Relaxed crystal structures

KIn4Cl5 (Immm), relaxed in r2SCAN+rVV10:
{"group": "Immm", "cell": {"a": 4.395, "b": 6.278, "c": 22.666}, "sites": [["K", "2a", 0, 0, 0], ["In", "4i", 0, 0, 0.1987], ["In", "4i", 0, 0, 0.4], ["Cl", "2d", 0.5, 0, 0.5], ["Cl", "4j", 0.5, 0, 0.095], ["Cl", "4j", 0.5, 0, 0.2969]]}

TiCl2 (P-3m1), relaxed in r2SCAN+rVV10:
{"group": "P-3m1", "cell": {"a": 3.571, "c": 5.891}, "sites": [["Ti", "1a", 0, 0, 0], ["Cl", "2d", "1/3", "2/3", 0.2445]]}

KCrCl2 (C2/m), relaxed in r2SCAN+rVV10:
{"group": "C2/m", "cell": {"a": 5.34, "b": 5.277, "c": 7.842, "beta": 108.94}, "sites": [["K", "2a", 0, 0, 0], ["Cr", "2d", 0, 0.5, 0.5], ["Cl", "4i", 0.3862, 0, 0.7635]]}

KAgCl2 (P-3m1), relaxed in r2SCAN+rVV10:
{"group": "P-3m1", "cell": {"a": 4.055, "c": 7.002}, "sites": [["K", "1a", 0, 0, 0], ["Ag", "1b", 0, 0, 0.5], ["Cl", "2d", "1/3", "2/3", 0.2833]]}

KCuCl3 (Cmcm), relaxed in r2SCAN+rVV10:
{"group": "Cmcm", "cell": {"a": 4.241, "b": 9.081, "c": 14.152}, "sites": [["K", "4a", 0, 0, 0], ["Cu", "4c", 0, 0.3642, 0.25], ["Cl", "4c", 0, 0.9727, 0.25], ["Cl", "8f", 0, 0.3088, 0.0991]]}

KCuCl3 (C2/m), relaxed in r2SCAN+rVV10:
{"group": "C2/m", "cell": {"a": 8.476, "b": 4.725, "c": 6.79, "beta": 99.89}, "sites": [["Cu", "2a", 0, 0, 0], ["Cl", "2b", 0, 0.5, 0], ["K", "2d", 0, 0.5, 0.5], ["Cl", "4i", 0.1436, 0, 0.2985]]}

K3CoCl5 (P4/mmm), relaxed in r2SCAN+rVV10:
{"group": "P4/mmm", "cell": {"a": 3.738, "c": 15.302}, "sites": [["K", "1a", 0, 0, 0], ["K", "2g", 0, 0, 0.2442], ["Co", "1d", 0.5, 0.5, 0.5], ["Cl", "1b", 0, 0, 0.5], ["Cl", "2h", 0.5, 0.5, 0.1217], ["Cl", "2h", 0.5, 0.5, 0.3525]]}

KCoCl3 (C2/c), relaxed in r2SCAN+rVV10:
{"group": "C2/c", "cell": {"a": 8.596, "b": 4.449, "c": 16.069, "beta": 118.17}, "sites": [["Co", "4a", 0, 0, 0], ["Cl", "4c", 0.25, 0.25, 0], ["K", "4e", 0, 0.6514, 0.25], ["Cl", "8f", 0.0932, 0.1489, 0.1491]]}

KCuCl3 (C2/m), relaxed in HSE06:
{"group": "C2/m", "cell": {"a": 8.78, "b": 4.778, "c": 7.31, "beta": 105.13}, "sites": [["Cu", "2a", 0, 0, 0], ["Cl", "2b", 0, 0.5, 0], ["K", "2d", 0, 0.5, 0.5], ["Cl", "4i", 0.1271, 0, 0.3018]]}

KOsCl6 (F-43m), relaxed in r2SCAN+rVV10:
{"group": "F-43m", "cell": {"a": 9.658}, "sites": [["K", "4c", 0.25, 0.25, 0.25], ["Os", "4a", 0, 0, 0], ["Cl", "24f", 0.2387, 0, 0]]}

KTi3Cl6 (P-31m), relaxed in r2SCAN+rVV10:
{"group": "P-31m", "cell": {"a": 5.991, "c": 7.843}, "sites": [["K", "1b", 0, 0, 0.5], ["Ti", "1a", 0, 0, 0], ["Ti", "2c", "1/3", "2/3", 0], ["Cl", "6k", 0.3357, 0, 0.2002]]}

KTi3Cl6 (C2/m), relaxed in r2SCAN+rVV10:
{"group": "C2/m", "cell": {"a": 5.819, "b": 10.575, "c": 8.115, "beta": 111.17}, "sites": [["Ti", "2a", 0, 0, 0], ["Ti", "4g", 0, 0.368, 0], ["K", "2d", 0, 0.5, 0.5], ["Cl", "4i", 0.7938, 0, 0.2376], ["Cl", "8j", 0.7551, 0.3217, 0.1898]]}

KTi3Cl6 (P-31m), relaxed in r2SCANh:
{"group": "P-31m", "cell": {"a": 6.199, "c": 7.761}, "sites": [["K", "1b", 0, 0, 0.5], ["Ti", "1a", 0, 0, 0], ["Ti", "2c", "1/3", "2/3", 0], ["Cl", "6k", 0.3379, 0, 0.1956]]}

KTi3Cl6 (R-3), relaxed in r2SCAN+rVV10:
{"group": "R-3", "cell": {"a": 5.99, "c": 23.529}, "sites": [["K", "3b", 0, 0, 0.5], ["Ti", "3a", 0, 0, 0], ["Ti", "6c", 0, 0, 0.3334], ["Cl", "18f", 0.3335, 0.0027, 0.0667]]}

K2ReCl6 (Fm-3m), relaxed in HSE06:
{"group": "Fm-3m", "cell": {"a": 10.007}, "sites": [["K", "8c", 0.25, 0.25, 0.25], ["Re", "4a", 0, 0, 0], ["Cl", "24e", 0.2355, 0, 0]]}
